Relaxed surfaces of AlGeTe (R-3m)

Miller indices refer to the conventional cell with roughly a = 4.1 Å, c = 35.1 Å. A slab's termination, or an adsorbate's site, needn't be the most stable one. Unless it was free, the lattice is the bulk crystal's, which may come from another functional.

A (0001) slab (2 Al, 2 Ge and 2 Te atoms), relaxed in r2SCAN+rVV10:
6
Lattice="4.0553 0 0 -2.0277 3.512 0 0 0 22.5114" pbc="T T F"
Te 0 0 7.13
Al 2.028 1.171 8.393
Ge 2.028 1.171 10.844
Ge 0 2.341 11.667
Al 0 2.341 14.118
Te 0 0 15.381
